Relaxed surfaces of ScLa2ZrN4 (Imma)

Miller indices refer to the conventional cell with roughly a = 6.9 Å, b = 6.9 Å, c = 9.8 Å. A slab's termination, or an adsorbate's site, needn't be the most stable one. Unless it was free, the lattice is the bulk crystal's, which may come from another functional.

A (110) slab (12 La, 24 N, 6 Sc and 6 Zr atoms), relaxed in r2SCAN:
48
Lattice="6.9314 0 0 -0.0034 6.9314 0 0 0 28.1657" pbc="T T F"
La 1.716 5.243 7.776
La 5.152 5.234 7.815
N 0.024 0.181 8.001
N 0.027 3.374 8.018
N 3.417 0.222 8.129
N 3.409 3.319 8.09
Zr 1.76 1.791 8.204
Sc 5.05 1.78 8.224
N 1.839 1.772 10.241
N 4.962 1.756 10.298
N 1.873 5.271 10.295
N 4.949 5.271 10.311
La 6.876 0.017 10.448
Sc 3.408 3.6 10.391
Zr 3.413 6.882 10.399
La 6.87 3.558 10.454
N 3.415 3.739 12.702
N 3.401 6.803 12.668
La 1.676 1.805 12.867
La 5.092 1.803 12.855
Sc 1.649 5.271 12.942
Zr 5.111 5.268 12.938
N 6.838 3.708 13.036
N 6.83 6.824 13.004
N 5.272 5.274 15.129
Sc 6.837 0.086 15.224
Zr 6.833 3.547 15.227
N 1.456 5.267 15.162
La 3.371 0.111 15.298
La 3.368 3.527 15.31
N 1.437 1.838 15.498
N 5.304 1.851 15.464
La 1.58 5.31 17.718
La 5.121 5.305 17.712
Sc 5.165 1.844 17.774
Zr 1.515 1.85 17.767
N 3.337 0.274 17.924
N 6.837 0.309 17.87
N 3.32 3.396 17.867
N 6.835 3.385 17.855
Sc 3.344 3.485 19.942
Zr 3.357 0.195 19.962
N 1.787 1.851 20.037
N 4.884 1.845 20.076
N 4.937 5.395 20.148
N 1.745 5.389 20.165
La 6.808 0.152 20.389
La 6.799 3.588 20.351

A (001) slab (12 La, 24 N, 6 Sc and 6 Zr atoms), relaxed in r2SCAN with the first 16 atoms held:
48
Lattice="6.8853 0 0 0 6.9807 0 0 0 28.1389" pbc="T T F"
N 3.443 0.193 12.72
N 3.443 3.298 12.72
Zr 1.721 1.745 12.825
Zr 5.164 1.745 12.825
La 1.721 5.236 12.825
La 5.164 5.236 12.825
N 0 0.193 12.93
N 0 3.298 12.93
N 1.574 1.745 15.131
N 5.311 1.745 15.131
Sc 0 0 15.275
La 3.443 0 15.275
Sc 0 3.49 15.275
La 3.443 3.49 15.275
N 1.574 5.236 15.419
N 5.311 5.236 15.419
La 1.741 1.745 7.807
La 5.144 1.745 7.807
N 0 3.682 7.944
N 0 6.789 7.944
N 3.443 3.688 8.033
N 3.443 6.783 8.033
Zr 1.79 5.236 8.163
Zr 5.095 5.236 8.163
N 1.877 5.236 10.192
N 5.008 5.236 10.192
N 1.904 1.745 10.349
N 4.982 1.745 10.349
La 0 0.036 10.409
Sc 3.443 0.095 10.379
Sc 3.443 3.395 10.379
La 0 3.454 10.409
La 1.693 1.745 17.711
La 5.192 1.745 17.711
Zr 1.658 5.236 17.728
Zr 5.228 5.236 17.728
N 0 3.703 17.782
N 3.443 3.689 17.835
N 0 6.768 17.782
N 3.443 6.782 17.835
Sc 3.443 3.612 19.918
Sc 3.443 6.859 19.918
N 1.893 5.236 19.965
N 4.992 5.236 19.965
N 1.779 1.745 20.13
N 5.106 1.745 20.13
La 0 3.494 20.365
La 0 6.977 20.365
